Relaxed point defects in LiCu4Mg10In5Te20 (I-4)

Each is one defect in a periodic cell, named by the atoms that it adds and removes. Nearby atoms may have rearranged, and its site needn't be the most stable one. Unless it was free, the lattice is the bulk crystal's, which may come from another functional.

In in place of one Te atom (Cu8In11Li2Mg20Te39, charge -3), relaxed in r2SCAN+rVV10:
80
Lattice="0 0 12.6682 14.182 0 0 0 14.182 0" pbc="T T T"
Mg 4.343 1.284 0.011
Cu 2.82 5.553 0.016
Mg 9.982 12.789 0.038
Li 14.135 13.917 0.013
Mg 1.625 9.184 0.543
In 13.032 9.243 1.079
Te 2.092 0.632 1.525
Te 6.54 2.154 1.498
Te 10.548 3.544 1.455
Te 0.797 5.002 1.514
Te 4.811 6.362 1.499
Te 9.152 7.866 1.517
Te 7.721 12.011 1.478
Te 3.753 10.677 1.551
Te 12.02 13.615 1.668
Mg 0.154 7.422 2.858
Mg 5.71 4.272 3.095
In 10.007 5.741 3.12
In 12.844 11.168 3.083
Mg 11.284 1.51 3.224
In 1.421 2.816 3.151
Mg 8.578 10.017 3.233
Mg 2.792 12.722 3.227
In 7.128 14.152 3.194
In 4.315 8.547 3.262
Te 12.232 6.431 4.689
Te 13.415 2.284 4.846
Te 3.62 3.538 4.762
Te 7.829 4.994 4.752
Te 4.905 13.644 4.817
Te 9.273 0.593 4.923
Te 2.087 7.956 4.865
Te 6.466 9.241 4.885
Te 10.602 10.808 4.929
Te 0.734 12.032 4.926
Cu 4.302 1.538 6.243
Cu 12.773 4.388 6.222
Mg 2.789 5.698 6.319
Li 7.128 7.065 6.343
Mg 11.379 8.563 6.322
Mg 0.065 0.09 6.403
Mg 8.497 2.826 6.35
Cu 1.489 10.001 6.363
Mg 5.549 11.422 6.388
Cu 9.989 12.787 6.46
Te 2.311 0.92 7.725
Te 10.774 3.603 7.745
Te 6.275 2.097 7.84
Te 0.556 4.984 7.812
Te 13.608 9.325 7.838
Te 7.833 12.215 7.783
Te 4.994 6.392 7.867
Te 9.208 7.795 7.887
Te 3.403 10.722 7.923
Te 12.042 13.361 7.951
Mg 1.442 2.867 9.41
Mg 4.202 8.589 9.417
In 8.407 10.031 9.439
In 11.359 1.43 9.475
In 5.616 4.23 9.535
Mg 9.913 5.634 9.458
In 14.142 7.152 9.519
Mg 6.978 14.173 9.574
Mg 12.816 11.234 9.731
In 2.139 12.829 9.789
Te 9.169 0.818 11.144
Te 13.568 2.003 11.115
Te 11.955 6.407 11.139
Te 2.259 7.506 11.088
Te 6.276 9.317 11.143
Te 4.898 13.297 11.128
Te 3.501 3.535 11.227
Te 7.83 4.854 11.165
Te 10.516 10.486 11.166
Te 0.258 11.273 11.963
Cu 11.03 8.375 12.533
Cu 8.531 2.831 12.646
Mg 12.814 4.215 12.632
Mg 7.008 7.09 12.624
Cu 5.704 11.373 12.639

In in place of one Te atom (Cu8In11Li2Mg20Te39, charge +2, atomic moments summing to 0.6 μB), relaxed in r2SCAN+rVV10:
80
Lattice="0 0 12.6682 14.182 0 0 0 14.182 0" pbc="T T T"
Cu 8.479 2.871 0.005
Mg 1.406 9.921 0.013
Mg 9.975 12.828 0.001
Cu 5.62 11.324 0.075
Te 4.903 6.176 1.322
Te 10.523 3.524 1.447
Te 7.698 12.025 1.421
Te 6.489 2.179 1.533
Te 0.84 4.921 1.502
Te 9.29 7.894 1.482
Te 13.351 9.144 1.467
Te 3.578 10.776 1.584
Te 12.149 13.561 1.596
In 2.389 13.764 2.567
In 4.246 8.324 2.871
In 1.423 2.599 3.103
In 9.917 5.69 3.11
Mg 14.153 7.029 3.116
Mg 8.466 9.98 3.142
In 12.702 11.284 3.132
In 7.054 14.12 3.139
Mg 11.263 1.478 3.215
Mg 5.645 4.238 3.211
Mg 3.433 10.962 4.487
Te 2.101 7.977 4.72
Te 6.187 9.387 4.712
Te 0.754 12.121 4.715
Te 4.732 13.612 4.738
Te 13.36 2.3 4.847
Te 3.542 3.473 4.829
Te 7.748 5.095 4.779
Te 12.067 6.317 4.805
Te 10.559 10.753 4.842
Te 9.169 0.607 4.851
Cu 1.494 10.05 6.204
Mg 14.117 0.111 6.347
Cu 4.243 1.474 6.304
Mg 8.452 2.879 6.302
Cu 12.707 4.327 6.315
Mg 2.798 5.72 6.292
Li 7.062 7.269 6.269
Mg 11.374 8.542 6.335
Cu 9.985 12.809 6.284
Mg 5.818 11.595 6.462
Te 13.667 9.345 7.726
Te 3.504 10.671 7.746
Te 2.214 0.825 7.766
Te 6.247 2.071 7.813
Te 10.7 3.628 7.772
Te 0.555 5.018 7.754
Te 4.985 6.459 7.817
Te 11.946 13.456 7.828
Te 9.172 7.845 7.885
Te 8.043 12.175 7.884
Mg 1.351 2.921 9.39
In 5.646 4.286 9.445
In 2.787 12.848 9.425
Mg 7.112 0.036 9.522
In 11.296 1.474 9.457
Mg 9.935 5.696 9.481
In 14.174 7.166 9.471
Mg 4.219 8.518 9.484
Mg 12.76 11.35 9.457
In 8.516 9.967 9.579
Te 13.482 2.166 11.083
Te 3.429 3.671 11.106
Te 7.832 4.846 11.125
Te 11.997 6.567 11.145
Te 0.702 12.101 11.115
Te 4.984 13.293 11.143
Te 9.171 0.861 11.195
Te 2.167 7.712 11.179
Te 6.273 9.36 11.178
Te 10.714 10.584 11.198
Mg 4.642 1.55 12.306
Li 14.126 0.037 12.569
Mg 12.763 4.35 12.649
Cu 2.762 5.659 12.633
Mg 7.136 7.108 12.582
Cu 11.309 8.542 12.663

In in place of one Te atom (Cu8In11Li2Mg20Te39, charge -2, atomic moments summing to 0.5 μB), relaxed in r2SCAN+rVV10:
80
Lattice="0 0 12.6682 14.182 0 0 0 14.182 0" pbc="T T T"
Mg 4.342 1.285 0.022
Cu 2.87 5.541 0.024
Li 14.133 13.931 0.014
Mg 9.943 12.842 0.059
Mg 1.665 9.228 0.361
In 13.105 9.297 1.12
Te 2.091 0.63 1.533
Te 6.54 2.157 1.501
Te 10.548 3.545 1.452
Te 0.835 4.979 1.499
Te 4.857 6.354 1.501
Te 9.253 7.908 1.528
Te 3.716 10.662 1.549
Te 7.694 12.023 1.487
Te 12.004 13.659 1.663
Mg 0.084 7.317 2.871
Mg 5.704 4.253 3.121
In 10.008 5.721 3.127
In 12.694 11.231 3.086
In 1.431 2.803 3.171
In 4.314 8.528 3.248
Mg 8.544 10.035 3.241
Mg 2.783 12.719 3.236
In 7.111 14.167 3.209
Mg 11.267 1.531 3.256
Te 12.214 6.402 4.718
Te 3.615 3.513 4.794
Te 7.831 5.008 4.756
Te 2.051 7.954 4.804
Te 4.899 13.625 4.839
Te 9.256 0.6 4.942
Te 13.419 2.281 4.854
Te 6.45 9.23 4.883
Te 0.673 11.987 4.861
Te 10.554 10.812 4.962
Cu 12.773 4.369 6.246
Cu 4.286 1.507 6.281
Mg 2.78 5.711 6.293
Mg 11.375 8.556 6.323
Cu 1.492 9.997 6.319
Mg 0.06 0.058 6.367
Mg 8.501 2.846 6.367
Li 7.141 7.075 6.354
Mg 5.571 11.413 6.406
Cu 9.965 12.802 6.481
Te 2.288 0.859 7.742
Te 6.274 2.1 7.842
Te 10.777 3.626 7.774
Te 0.572 4.959 7.804
Te 4.994 6.388 7.844
Te 13.622 9.31 7.807
Te 7.852 12.178 7.839
Te 9.218 7.8 7.916
Te 3.388 10.715 7.9
Te 12.035 13.39 7.929
Mg 1.449 2.844 9.41
Mg 4.226 8.588 9.385
In 11.359 1.443 9.481
In 5.62 4.238 9.532
Mg 9.932 5.65 9.502
In 14.174 7.141 9.479
In 8.398 9.995 9.491
Mg 6.984 0.001 9.575
Mg 12.8 11.247 9.641
In 2.198 12.81 9.809
Te 9.163 0.84 11.14
Te 13.571 2 11.115
Te 2.296 7.46 11.05
Te 4.913 13.302 11.138
Te 3.51 3.523 11.219
Te 7.833 4.865 11.174
Te 12.022 6.425 11.167
Te 6.261 9.314 11.168
Te 10.542 10.564 11.167
Te 0.206 11.29 11.903
Cu 11.045 8.407 12.45
Cu 8.525 2.841 12.65
Mg 7.066 7.107 12.648
Mg 12.832 4.194 12.652
Cu 5.677 11.373 12.655

In in place of one Li atom (Cu8In11LiMg20Te40, charge +2), relaxed in r2SCAN+rVV10:
80
Lattice="0 0 12.6682 14.182 0 0 0 14.182 0" pbc="T T T"
Cu 5.688 11.328 0
Mg 12.75 4.331 0.069
Mg 1.439 9.848 0.07
Te 6.498 2.164 1.478
Te 10.522 3.497 1.467
Te 0.84 5.035 1.479
Te 4.858 6.339 1.478
Te 9.326 7.846 1.479
Te 13.346 9.149 1.476
Te 3.662 10.685 1.471
Te 7.685 12.019 1.479
Te 2.162 0.712 1.613
Te 12.019 13.468 1.617
Mg 5.673 4.251 3.129
In 9.931 5.681 3.148
Mg 8.508 9.93 3.131
In 7.089 0.001 3.159
Mg 11.292 1.521 3.232
Mg 0 7.091 3.183
In 4.248 8.501 3.151
Mg 2.891 12.663 3.233
In 1.387 2.965 3.26
In 12.796 11.214 3.262
Te 7.773 4.989 4.773
Te 12.1 6.264 4.833
Te 2.079 7.916 4.835
Te 6.408 9.189 4.775
Te 9.259 0.564 4.852
Te 13.411 2.239 4.868
Te 3.611 3.463 4.855
Te 10.569 10.715 4.858
Te 0.772 11.939 4.869
Te 4.923 13.616 4.853
Mg 0.003 0 6.331
Cu 4.267 1.451 6.329
Mg 8.491 2.809 6.313
Cu 12.734 4.264 6.328
Mg 2.812 5.691 6.346
Li 7.094 7.089 6.332
Cu 1.451 9.916 6.334
Mg 5.695 11.372 6.313
Cu 9.92 12.732 6.329
Mg 11.374 8.488 6.35
Te 2.243 0.776 7.792
Te 6.265 2.084 7.829
Te 10.718 3.614 7.802
Te 0.566 4.925 7.807
Te 13.618 9.26 7.811
Te 3.466 10.573 7.805
Te 7.919 12.102 7.828
Te 11.944 13.411 7.792
Te 4.991 6.411 7.887
Te 9.192 7.774 7.889
In 11.212 1.387 9.397
Mg 1.525 2.894 9.428
Mg 12.66 11.29 9.43
In 2.965 12.799 9.398
Mg 7.093 0.001 9.478
In 5.681 4.253 9.513
Mg 9.932 5.673 9.532
In 14.18 7.091 9.503
Mg 4.251 8.51 9.533
In 8.497 9.932 9.513
Te 13.47 2.159 11.04
Te 0.711 12.021 11.043
Te 9.149 0.837 11.184
Te 3.499 3.663 11.195
Te 7.846 4.855 11.184
Te 12.017 6.495 11.186
Te 2.163 7.684 11.184
Te 6.335 9.324 11.187
Te 10.683 10.519 11.193
Te 5.035 13.341 11.182
Mg 4.338 1.435 12.589
Mg 9.848 12.743 12.591
In 14.18 0 12.663
Cu 8.494 2.853 12.666
Cu 2.854 5.69 12.666
Mg 7.093 7.089 12.666
Cu 11.328 8.493 12.665

In in place of one Cu atom (Cu7In11Li2Mg20Te40, charge +2), loosely relaxed in r2SCAN+rVV10:
80
Lattice="0 0 12.6682 14.182 0 0 0 14.182 0" pbc="T T T"
Li 14.166 0.017 0.008
Cu 11.371 8.512 0.012
In 5.654 11.348 0.004
Mg 4.237 1.491 0.083
Mg 7.135 7.002 0.08
Te 6.529 2.19 1.451
Te 10.562 3.482 1.464
Te 0.824 5.01 1.498
Te 4.837 6.309 1.459
Te 9.357 7.835 1.481
Te 13.354 9.171 1.521
Te 2.073 0.703 1.571
Te 3.478 10.644 1.594
Te 7.823 12.076 1.587
Te 12.092 13.5 1.586
Mg 5.667 4.233 3.149
In 9.967 5.637 3.144
Mg 11.33 1.443 3.195
In 1.408 2.88 3.22
Mg 14.175 7.072 3.164
In 4.255 8.387 3.217
Mg 8.569 9.85 3.194
In 12.748 11.325 3.21
In 7.057 0.136 3.254
Mg 2.803 12.857 3.267
Te 7.777 5 4.761
Te 12.108 6.26 4.837
Te 6.408 9.189 4.775
Te 9.271 0.59 4.88
Te 13.41 2.246 4.86
Te 3.606 3.463 4.856
Te 2.059 7.903 4.855
Te 10.582 10.721 4.883
Te 0.746 11.931 4.874
Te 4.916 13.604 4.886
Mg 14.16 0.007 6.321
Cu 4.246 1.453 6.336
Mg 8.497 2.838 6.332
Cu 12.74 4.256 6.332
Li 7.099 7.084 6.331
Mg 11.385 8.482 6.337
Cu 1.43 9.918 6.338
Mg 5.691 11.364 6.324
Cu 9.937 12.751 6.34
Mg 2.813 5.669 6.355
Te 2.224 0.783 7.792
Te 6.256 2.097 7.823
Te 10.719 3.618 7.802
Te 0.573 4.921 7.8
Te 13.606 9.253 7.812
Te 3.467 10.569 7.788
Te 7.915 12.111 7.817
Te 11.937 13.431 7.815
Te 5.006 6.398 7.887
Te 9.198 7.761 7.889
Mg 7.189 0.053 9.439
Mg 12.753 11.326 9.446
In 2.727 12.729 9.372
In 11.344 1.452 9.45
Mg 1.402 2.866 9.473
In 5.659 4.237 9.539
Mg 9.968 5.659 9.54
In 14.159 7.072 9.489
Mg 4.132 8.467 9.474
In 8.644 9.981 9.454
Te 4.953 13.502 11.049
Te 13.496 2.091 11.105
Te 6.383 9.185 11.075
Te 0.662 12.101 11.111
Te 9.187 0.846 11.163
Te 3.475 3.631 11.18
Te 7.854 4.846 11.174
Te 12.019 6.506 11.204
Te 2.149 7.646 11.195
Te 10.723 10.535 11.21
Mg 1.311 9.868 12.581
Mg 10.006 12.818 12.595
Cu 8.552 2.856 12.656
Mg 12.786 4.269 12.658
Cu 2.819 5.632 12.667

In in place of one Mg atom (Cu8In11Li2Mg19Te40, charge -1), relaxed in r2SCAN+rVV10:
80
Lattice="0 0 12.6682 14.182 0 0 0 14.182 0" pbc="T T T"
Li 0.022 0.069 0.048
Mg 4.271 1.405 0.013
Cu 11.397 8.521 0.021
Mg 9.905 12.85 0.011
Te 4.819 6.312 1.416
Te 9.338 7.856 1.421
Te 7.656 12.111 1.432
Te 6.501 2.16 1.485
Te 10.548 3.503 1.454
Te 0.814 5.021 1.503
Te 13.386 9.18 1.524
Te 3.592 10.764 1.46
Te 2.138 0.668 1.625
Te 12.083 13.552 1.565
In 4.203 8.533 3.034
Mg 8.548 10.018 3.015
Mg 5.655 4.249 3.109
In 9.929 5.687 3.103
Mg 11.312 1.464 3.206
In 1.451 2.869 3.202
Mg 0.011 7.098 3.193
In 12.752 11.364 3.181
Mg 2.992 12.793 3.325
In 6.966 14.173 3.254
Te 6.447 9.125 4.514
Te 7.78 4.968 4.75
Te 9.249 0.596 4.83
Te 13.427 2.266 4.846
Te 12.072 6.291 4.82
Te 2.104 7.923 4.825
Te 10.563 10.744 4.82
Te 0.748 11.977 4.821
Te 3.633 3.438 4.862
Te 5.052 13.347 5.05
Cu 4.296 1.309 6.217
Mg 0.029 0.03 6.322
Mg 8.501 2.799 6.321
Cu 12.735 4.282 6.312
Mg 2.848 5.684 6.321
Li 7.087 7.1 6.269
Mg 11.299 8.51 6.323
Cu 1.302 9.925 6.272
Cu 9.978 12.788 6.309
In 6.124 9.851 7.366
Te 2.252 0.828 7.777
Te 6.251 2.078 7.793
Te 10.712 3.642 7.798
Te 0.58 4.974 7.769
Te 13.517 9.28 7.798
Te 3.245 10.665 7.791
Te 7.999 12.178 7.835
Te 11.977 13.468 7.802
Te 4.979 6.405 7.925
Te 9.173 7.832 7.947
Mg 1.405 2.894 9.426
Mg 7.072 0.015 9.476
In 11.313 1.459 9.455
In 5.63 4.201 9.512
Mg 9.924 5.689 9.532
In 14.171 7.127 9.476
Mg 4.188 8.617 9.491
Mg 12.768 11.377 9.472
In 2.79 12.82 9.456
In 8.604 10.078 9.614
Te 9.155 0.864 11.145
Te 13.498 2.125 11.085
Te 0.647 12.152 11.141
Te 4.98 13.379 11.134
Te 3.45 3.608 11.18
Te 7.816 4.859 11.171
Te 12.017 6.52 11.18
Te 2.151 7.694 11.184
Te 6.335 9.375 11.192
Te 10.784 10.601 11.28
Cu 2.797 5.642 12.628
Mg 7.066 7.115 12.639
Mg 1.393 9.948 12.643
Cu 8.503 2.856 12.665
Mg 12.777 4.292 12.652
Cu 5.629 11.379 12.661

In in place of one Mg atom (Cu16In21Li4Mg39Te80, charge +1), relaxed in r2SCAN+rVV10:
160
Lattice="0 14.182 -12.6682 14.182 0 -12.6682 -14.182 0 -12.6682" pbc="T T T"
Te 0.765 11.916 -33.171
Cu -4.256 12.744 -31.686
Cu 1.438 9.929 -31.648
Te -0.583 9.242 -30.194
Te 3.476 10.568 -30.202
Te -6.248 12.104 -30.164
Te -2.267 13.42 -30.167
In 0.005 7.071 -28.491
Mg 4.24 8.502 -28.46
In -5.667 9.939 -28.463
Mg -1.41 11.28 -28.514
In 2.873 12.701 -28.506
Te 0.681 12.085 -26.896
Te -2.169 6.516 -26.802
Te 2.166 7.668 -26.799
Te 6.334 9.331 -26.813
Te -3.488 10.562 -26.81
Te -9.17 13.351 -26.838
Te 5.015 13.365 -26.832
Mg -1.403 4.273 -25.354
Cu 2.842 5.648 -25.33
Mg -7.09 7.092 -25.334
Cu -2.84 8.536 -25.333
Mg 1.4 9.898 -25.328
Cu -8.532 11.345 -25.335
Cu 5.648 11.342 -25.338
Mg -4.271 12.778 -25.315
Mg 9.899 12.784 -25.341
Te -3.618 3.489 -23.859
Te 4.853 6.332 -23.857
Te 9.331 7.849 -23.86
Te -4.853 7.854 -23.861
Te -10.559 10.699 -23.859
Te 3.625 10.701 -23.861
Te -6.514 12.016 -23.866
Te 7.669 12.018 -23.869
Te 2.099 0.683 -23.773
Te 0.821 5.016 -23.837
Te -0.833 9.173 -23.832
Te -2.098 13.494 -23.765
Te 12.086 13.505 -23.774
Mg -2.901 1.412 -22.153
In 1.486 2.875 -22.162
Mg 5.682 4.239 -22.21
In -4.241 5.668 -22.206
Mg 0.002 7.1 -22.165
In -9.936 8.52 -22.205
In 4.236 8.521 -22.205
Mg 8.5 9.941 -22.21
Mg -5.661 9.95 -22.203
In 12.698 11.312 -22.165
Mg -11.278 12.776 -22.154
In 7.072 14.178 -22.174
In -1.432 11.325 -22.125
Mg 2.852 12.757 -22.134
Te -6.408 4.996 -20.571
Te 7.776 4.99 -20.567
Te -7.77 9.191 -20.569
Te 6.405 9.19 -20.565
Te -4.938 0.584 -20.473
Te -0.763 2.272 -20.502
Te 3.619 3.477 -20.468
Te -2.077 6.252 -20.506
Te -12.102 7.937 -20.505
Te 2.081 7.922 -20.504
Te -3.608 10.708 -20.472
Te 10.566 10.707 -20.469
Te 0.758 11.945 -20.479
Te -9.239 13.599 -20.475
Te 4.918 13.607 -20.468
In 0.001 0.003 -19.001
Cu 4.261 1.44 -19.022
Mg -5.706 2.82 -19.011
Mg 8.487 2.81 -19.014
Cu -1.436 4.264 -18.982
Mg -11.371 5.697 -18.988
Mg 2.823 5.71 -18.993
Li -7.089 7.092 -19
Li 7.093 7.09 -19.003
Mg -2.81 8.489 -18.99
Mg 11.363 8.474 -18.99
Cu 1.447 9.934 -19.005
Mg -8.473 11.365 -19.01
Mg 5.696 11.371 -19.012
Cu -4.246 12.737 -19.001
Te 2.271 0.767 -17.501
Te -7.921 2.082 -17.497
Te 6.249 2.079 -17.498
Te -3.472 3.619 -17.535
Te 10.706 3.608 -17.531
Te -13.609 4.918 -17.531
Te 0.586 4.943 -17.531
Te -0.574 9.267 -17.536
Te 3.475 10.574 -17.531
Te -6.258 12.103 -17.5
Te -2.238 13.426 -17.525
Te -9.188 6.405 -17.434
Te 4.997 6.412 -17.434
Te -4.99 7.778 -17.436
Te 9.187 7.772 -17.431
In 11.324 1.431 -15.877
Mg -12.755 2.852 -15.866
Mg 1.411 2.906 -15.852
Mg -1.425 11.332 -15.869
In 2.861 12.751 -15.877
Mg -7.096 0.002 -15.836
Mg 7.099 0 -15.838
In -2.87 1.487 -15.838
In -8.519 4.236 -15.794
In 5.668 4.245 -15.798
Mg -4.239 5.682 -15.793
Mg 9.949 5.662 -15.799
In -0.005 7.114 -15.83
Mg 4.235 8.521 -15.8
In -5.659 9.948 -15.798
Te -5.011 0.821 -14.163
Te 9.172 0.834 -14.17
Te -0.676 2.099 -14.231
Te 13.493 2.098 -14.238
Te 0.69 12.085 -14.239
Te -10.699 3.624 -14.138
Te 3.488 3.622 -14.145
Te -6.33 4.853 -14.142
Te 7.852 4.855 -14.141
Te -2.163 6.514 -14.135
Te 2.168 7.669 -14.139
Te 6.331 9.33 -14.139
Te -3.48 10.56 -14.142
Li 0 0.001 -12.656
Mg -9.895 1.4 -12.672
Cu -5.646 2.84 -12.669
Cu 8.537 2.843 -12.669
Mg -1.398 4.285 -12.663
Cu 2.841 5.649 -12.67
Mg -7.091 7.092 -12.667
Cu -2.84 8.534 -12.668
Mg 1.407 9.911 -12.686
Mg 4.274 1.407 -12.648
Te -7.666 2.165 -11.202
Te 6.518 2.17 -11.198
Te -3.622 3.481 -11.194
Te 0.834 5.011 -11.165
Te 4.852 6.334 -11.193
Te -0.82 9.17 -11.171
Te 2.098 0.689 -11.098
In -7.067 0.007 -9.507
Mg -2.852 1.426 -9.467
In 1.429 2.858 -9.459
Mg 5.662 4.236 -9.535
In -4.237 5.659 -9.538
Mg -0.001 7.085 -9.496
Te -4.915 0.576 -7.801
Te -0.759 2.236 -7.811
Te 3.606 3.475 -7.804
Te -2.083 6.26 -7.836
Mg 0.001 0 -6.333
Cu 4.249 1.447 -6.33
Cu -1.448 4.247 -6.336
Te 2.238 0.758 -4.855
Li 0.003 0.001 -0.011

Mg in place of one Li atom (Cu16In20Li3Mg41Te80, charge +1), relaxed in r2SCAN+rVV10:
160
Lattice="0 14.182 -12.6682 14.182 0 -12.6682 -14.182 0 -12.6682" pbc="T T T"
Te 0.768 11.948 -33.137
Cu 1.445 9.922 -31.669
Cu -4.251 12.743 -31.665
Te -0.58 9.259 -30.203
Te 3.468 10.574 -30.198
Te -6.263 12.1 -30.173
Te -2.241 13.425 -30.19
In 0.002 7.099 -28.503
Mg 4.23 8.516 -28.47
In -5.656 9.951 -28.467
Mg -1.426 11.326 -28.536
In 2.854 12.749 -28.539
Mg 7.068 14.177 -28.51
Te 0.682 12.085 -26.906
Te -2.169 6.516 -26.811
Te 2.163 7.675 -26.803
Te 6.324 9.326 -26.81
Te -3.481 10.559 -26.81
Te -9.154 13.352 -26.833
Te 5.003 13.353 -26.835
Mg 9.865 12.762 -25.366
Mg -1.419 4.316 -25.309
Cu 2.847 5.665 -25.334
Cu -2.839 8.536 -25.335
Mg 1.398 9.914 -25.343
Cu -8.518 11.337 -25.34
Cu 5.645 11.342 -25.34
Mg -4.268 12.784 -25.33
Te -3.639 3.494 -23.866
Te 4.853 6.339 -23.856
Te 9.327 7.844 -23.856
Te -4.854 7.856 -23.864
Te -10.543 10.689 -23.865
Te 3.623 10.702 -23.863
Te -6.508 12.019 -23.871
Te 7.664 12.014 -23.864
Te 0.831 5.028 -23.843
Te -0.829 9.178 -23.839
Te -2.097 13.5 -23.768
Te 2.148 0.707 -23.731
Te 12.035 13.477 -23.731
Mg 5.671 4.243 -22.207
In -4.242 5.681 -22.2
Mg -0.004 7.113 -22.165
In -9.939 8.502 -22.199
In 4.232 8.528 -22.205
Mg 8.511 9.94 -22.207
Mg -5.667 9.951 -22.205
In -7.084 14.179 -22.172
Mg -2.88 1.477 -22.115
In 1.405 2.919 -22.096
In -1.434 11.328 -22.135
In 12.777 11.264 -22.096
Mg -11.303 12.707 -22.114
Mg 2.856 12.758 -22.136
Te -6.407 4.989 -20.571
Te 7.777 4.992 -20.57
Te -7.774 9.192 -20.57
Te 6.405 9.189 -20.569
Te -4.926 0.573 -20.477
Te -0.768 2.235 -20.47
Te 3.615 3.465 -20.474
Te -2.079 6.267 -20.506
Te -12.102 7.917 -20.506
Te 2.082 7.918 -20.501
Te -3.609 10.713 -20.476
Te 10.568 10.719 -20.475
Te 0.758 11.942 -20.483
Te -9.256 13.609 -20.476
Te 4.924 13.603 -20.47
Mg 0.001 0.001 -18.982
Cu 4.251 1.44 -18.997
Mg -5.688 2.816 -19.011
Mg 8.488 2.815 -19.016
Cu -1.444 4.261 -19.001
Mg -11.366 5.69 -18.995
Mg 2.816 5.695 -18.989
Li -7.089 7.091 -19.004
Li 7.091 7.091 -19.002
Mg -2.815 8.493 -18.994
Mg 11.366 8.488 -18.989
Cu 1.439 9.931 -19.009
Mg -8.494 11.366 -19.011
Mg 5.694 11.366 -19.015
Cu -4.26 12.737 -19.006
Te 2.241 0.76 -17.521
Te -7.915 2.08 -17.5
Te 6.264 2.083 -17.504
Te -3.467 3.609 -17.531
Te 10.719 3.614 -17.532
Te -13.608 4.928 -17.53
Te 0.579 4.925 -17.534
Te -0.573 9.257 -17.528
Te 3.463 10.568 -17.53
Te -6.267 12.102 -17.5
Te -2.235 13.414 -17.537
Te -9.191 6.409 -17.436
Te 4.992 6.406 -17.435
Te -4.99 7.774 -17.435
Te 9.189 7.777 -17.434
In -2.854 1.435 -15.87
In 11.263 1.405 -15.911
Mg -12.705 2.881 -15.892
Mg 1.424 2.858 -15.868
Mg -1.478 11.303 -15.89
In 2.918 12.778 -15.909
Mg -7.068 0.005 -15.842
In -8.5 4.244 -15.807
In 5.654 4.232 -15.8
Mg -4.23 5.666 -15.801
Mg 9.939 5.67 -15.799
In -0.003 7.085 -15.833
Mg 4.242 8.512 -15.797
In -5.682 9.939 -15.807
Te 13.477 2.147 -14.277
Te 0.705 12.035 -14.275
Te -5.004 0.829 -14.167
Te 9.154 0.83 -14.164
Te -0.682 2.097 -14.237
Te -10.687 3.64 -14.142
Te 3.481 3.623 -14.141
Te -6.325 4.855 -14.142
Te 7.844 4.854 -14.149
Te -2.163 6.506 -14.134
Te 2.168 7.666 -14.141
Te 6.338 9.328 -14.149
Te -3.496 10.543 -14.141
Li 0 0 -12.668
Mg -9.864 1.42 -12.699
Mg 4.268 1.398 -12.661
Cu -5.646 2.84 -12.672
Cu 8.518 2.846 -12.673
Mg -1.397 4.267 -12.674
Cu 2.84 5.646 -12.666
Mg -7.092 7.091 -12.668
Mg 7.091 7.091 -12.669
Cu -2.847 8.517 -12.666
Mg 1.419 9.866 -12.638
Te -7.665 2.169 -11.195
Te 6.508 2.164 -11.203
Te -3.623 3.482 -11.196
Te 0.83 5.005 -11.17
Te 4.855 6.327 -11.196
Te -0.832 9.155 -11.174
Te 2.096 0.683 -11.099
In 7.084 0.003 -9.503
Mg -2.857 1.425 -9.469
In 1.434 2.855 -9.466
Mg 5.666 4.232 -9.537
In -4.232 5.655 -9.537
Mg 0.004 7.07 -9.496
Te -4.924 0.579 -7.803
Te -0.759 2.241 -7.816
Te 3.609 3.469 -7.808
Te -2.083 6.265 -7.833
Mg 0 0.001 -6.355
Cu 4.26 1.445 -6.337
Cu -1.439 4.252 -6.341
Te 2.235 0.768 -4.869
Mg 0 0.001 -0.001
